Relaxed surfaces of NaLi2In6 (Immm)

Miller indices refer to the conventional cell with roughly a = 3.6 Å, b = 8.4 Å, c = 14.6 Å. A slab's termination, or an adsorbate's site, needn't be the most stable one. Unless it was free, the lattice is the bulk crystal's, which may come from another functional.

A (101) slab (48 In, 16 Li and 8 Na atoms), relaxed in r2SCAN:
72
Lattice="8.4986 0 0 -0.2123 14.5954 0 0 0 28.7577" pbc="T T F"
Na 8.431 0.027 7.587
Li 3.838 2.647 8.405
Li 7.989 9.94 8.449
In 5.289 0.16 8.841
In 6.713 2.677 8.841
In 0.941 7.462 8.93
In 2.37 9.963 8.891
In 1.02 2.619 9.265
In 2.424 5.086 9.283
In 5.157 9.903 9.282
In 6.558 12.378 9.298
In 2.544 0.223 9.719
In 5.25 5.011 9.683
In 6.671 7.518 9.721
In 0.896 12.297 9.752
Li 8.117 5.035 10.288
Li 3.771 12.336 10.301
Na 3.556 7.626 10.882
Na 7.867 0.364 10.983
Li 3.051 3.074 11.546
Li 7.205 10.392 11.562
In 5.945 3.108 12.033
In 4.504 0.594 12.069
In 0.159 7.896 12.093
In 1.582 10.408 12.096
In 0.273 3.032 12.469
In 1.687 5.522 12.494
In 4.404 10.314 12.496
In 5.819 12.805 12.481
In 4.481 5.407 13.216
In 5.915 7.955 13.192
In 0.119 12.728 13.228
In 1.781 0.679 13.259
Li 7.468 5.4 13.871
Li 3.12 12.707 13.874
Na 6.961 0.879 14.384
Na 2.644 8.143 14.373
Li 2.138 3.622 14.887
Li 6.273 10.91 14.884
In 5.124 3.614 15.542
In 7.824 8.342 15.499
In 0.775 10.889 15.53
In 3.691 1.067 15.566
In 7.918 3.5 16.264
In 0.834 5.99 16.288
In 3.574 10.812 16.277
In 4.989 13.303 16.261
In 0.948 1.126 16.664
In 3.661 5.914 16.725
In 5.102 8.428 16.688
In 7.811 13.209 16.662
Li 6.554 5.947 17.211
Li 2.188 13.225 17.196
Na 1.738 8.658 17.775
Na 6.05 1.395 17.875
Li 1.488 3.986 18.47
Li 5.622 11.281 18.457
In 2.934 1.504 19.037
In 7.061 8.798 19.039
In -0.002 11.32 19.005
In 4.355 4.011 19.075
In 7.182 3.936 19.475
In 0.087 6.402 19.492
In 2.835 11.239 19.46
In 4.236 13.714 19.476
In 0.166 1.56 19.828
In 2.892 6.345 19.917
In 4.316 8.862 19.917
In 7.023 13.654 19.866
Li 1.404 13.677 20.309
Li 5.767 6.374 20.352
Na 1.175 8.994 21.171

A (101) slab (24 In, 8 Li and 4 Na atoms), relaxed in r2SCAN with the first 13 atoms held:
36
Lattice="8.3918 0 0 -4.1959 7.3906 0 0 0 28.2753" pbc="T T F"
In 2.736 3.592 12.013
In 5.656 3.592 12.013
In -1.429 6.081 12.637
In 1.429 6.081 12.637
In 1.46 1.18 13.26
In 6.932 1.18 13.26
Li 0 3.719 13.896
Na 4.196 5.645 14.379
Li 4.196 0.179 14.861
In 2.736 2.719 15.497
In 5.656 2.719 15.497
In -1.429 5.208 16.121
In 1.429 5.208 16.121
Na 4.196 7.266 7.594
Li 4.196 1.985 8.42
In 2.747 4.476 8.806
In 5.645 4.476 8.806
In -1.415 6.929 9.307
In 1.415 6.929 9.307
In 1.446 2.059 9.705
In 6.946 2.059 9.705
Li 0 4.546 10.412
Na 4.196 6.602 11.001
Li 4.196 1.061 11.558
In 1.448 0.297 16.674
In 6.944 0.297 16.674
Li 0 2.814 17.162
Na 4.196 4.636 17.827
Li 0 6.77 18.353
In 2.753 1.871 18.999
In 5.639 1.871 18.999
In -1.425 4.369 19.419
In 1.425 4.369 19.419
In -2.756 6.823 19.832
In 2.756 6.823 19.832
Li 0 1.928 20.319

A (110) slab (24 In, 8 Li and 4 Na atoms), relaxed in r2SCAN with the first 14 atoms held:
36
Lattice="8.4986 0 0 -3.5963 7.7002 0 0 0 27.467" pbc="T T F"
In 2.505 3.935 11.274
In 4.024 1.542 11.789
In -0.305 4.299 11.789
Li 5.264 4.573 12.363
Li 1.916 6.705 12.363
In 6.752 2.035 12.938
In -1.014 6.979 12.938
In 4.675 7.343 13.452
Na 1.518 2.385 14.015
In 3.264 5.127 14.577
In 4.783 2.735 15.091
In 0.454 5.491 15.091
Li 6.271 0.197 15.666
Li -2.475 5.765 15.666
Na 0.109 0.171 7.569
In 1.906 2.995 8.228
In 3.265 0.508 8.709
In -0.922 3.174 8.709
Li 4.614 3.464 9.087
Li 1.186 5.646 9.087
In 6.005 0.83 9.567
In -1.789 5.792 9.567
In 3.967 6.231 10.312
Na 0.761 1.196 10.814
In 3.332 0.446 16.255
In -1.006 3.207 16.255
In 0.534 0.839 16.797
Na 2.301 3.614 17.291
In 3.969 6.235 17.756
In 5.476 3.933 18.494
In 1.247 6.626 18.494
Li 6.901 1.327 18.939
Li -1.717 6.814 18.939
In 3.946 1.555 19.292
In -0.261 4.234 19.292
In 1.149 1.805 19.77

A (100) slab (42 In, 14 Li and 7 Na atoms), relaxed in r2SCAN:
63
Lattice="8.3918 0 0 0 14.3381 0 0 0 25.5963" pbc="T T F"
In 2.765 0 7.439
In 5.627 0 7.439
Na 4.196 7.169 7.415
In 1.436 2.518 7.632
In 6.956 2.518 7.632
In 1.436 11.82 7.632
In 6.956 11.82 7.632
Li 0 5.086 7.762
Li 0 9.252 7.762
Li 4.196 2.108 9.077
In 2.74 4.653 9.08
In 5.652 4.653 9.08
In 2.74 9.685 9.08
In 5.652 9.685 9.08
Li 4.196 12.23 9.077
Na 0 0 9.176
In 1.418 7.169 9.34
In 6.974 7.169 9.34
In 2.769 0 10.782
In 5.623 0 10.782
In 1.459 2.565 10.961
In 6.933 2.565 10.961
Na 4.196 7.169 11.022
In 1.459 11.773 10.961
In 6.933 11.773 10.961
Li 0 5.179 11.129
Li 0 9.159 11.129
Na 0 0 12.798
Li 4.196 1.883 12.798
In 2.727 4.563 12.798
In 5.665 4.563 12.798
In 1.442 7.169 12.798
In 6.949 7.169 12.798
In 2.727 9.775 12.798
In 5.665 9.775 12.798
Li 4.196 12.455 12.798
Li 0 5.179 14.467
Li 0 9.159 14.467
In 1.459 2.565 14.635
In 6.933 2.565 14.635
Na 4.196 7.169 14.574
In 1.459 11.773 14.635
In 6.933 11.773 14.635
In 2.769 0 14.814
In 5.623 0 14.814
In 1.418 7.169 16.257
In 6.974 7.169 16.257
Na 0 0 16.42
Li 4.196 2.108 16.52
In 2.74 4.653 16.516
In 5.652 4.653 16.516
In 2.74 9.685 16.516
In 5.652 9.685 16.516
Li 4.196 12.23 16.52
Li 0 5.086 17.834
Li 0 9.252 17.834
In 1.436 2.518 17.965
In 6.956 2.518 17.965
In 1.436 11.82 17.965
In 6.956 11.82 17.965
In 2.765 0 18.158
In 5.627 0 18.158
Na 4.196 7.169 18.181

A (112) slab (24 In, 8 Li and 4 Na atoms), relaxed in r2SCAN with the first 16 atoms held:
36
Lattice="8.4986 0 0 3.384 8.4778 0 0 0 25.7137" pbc="T T F"
Li 10.726 6.308 10.688
In 5.994 0.544 10.847
In 5.157 6.584 11.261
Na 6.98 3.65 11.357
In 0.305 0.716 11.453
In 7.967 6.756 11.868
Li 3.234 0.992 12.026
In 3.715 4.269 12.305
In 9.486 4.856 13.409
Li 9.967 8.133 13.687
In 5.234 2.369 13.846
In 4.398 8.409 14.261
Na 6.221 5.475 14.357
In 8.045 2.541 14.452
In 3.824 0.104 14.867
Li 2.475 2.817 15.026
Na 7.032 1.878 7.683
Li 3.072 4.731 7.785
In 1.871 1.845 7.978
In 9.865 7.269 8.063
In 8.778 4.591 8.404
In 4.258 7.51 8.401
In 5.888 5.028 8.528
Li 7.18 7.982 8.966
In 4.357 2.633 9.513
In 1.553 3.239 10.719
In 3.15 5.886 14.995
In 8.844 6.492 16.201
Li 6.021 1.143 16.748
In 7.313 4.097 17.186
In 8.943 1.615 17.312
In 4.423 4.534 17.309
In 3.337 1.857 17.651
In 11.33 7.28 17.736
Li 10.129 4.394 17.929
Na 6.17 7.247 18.031
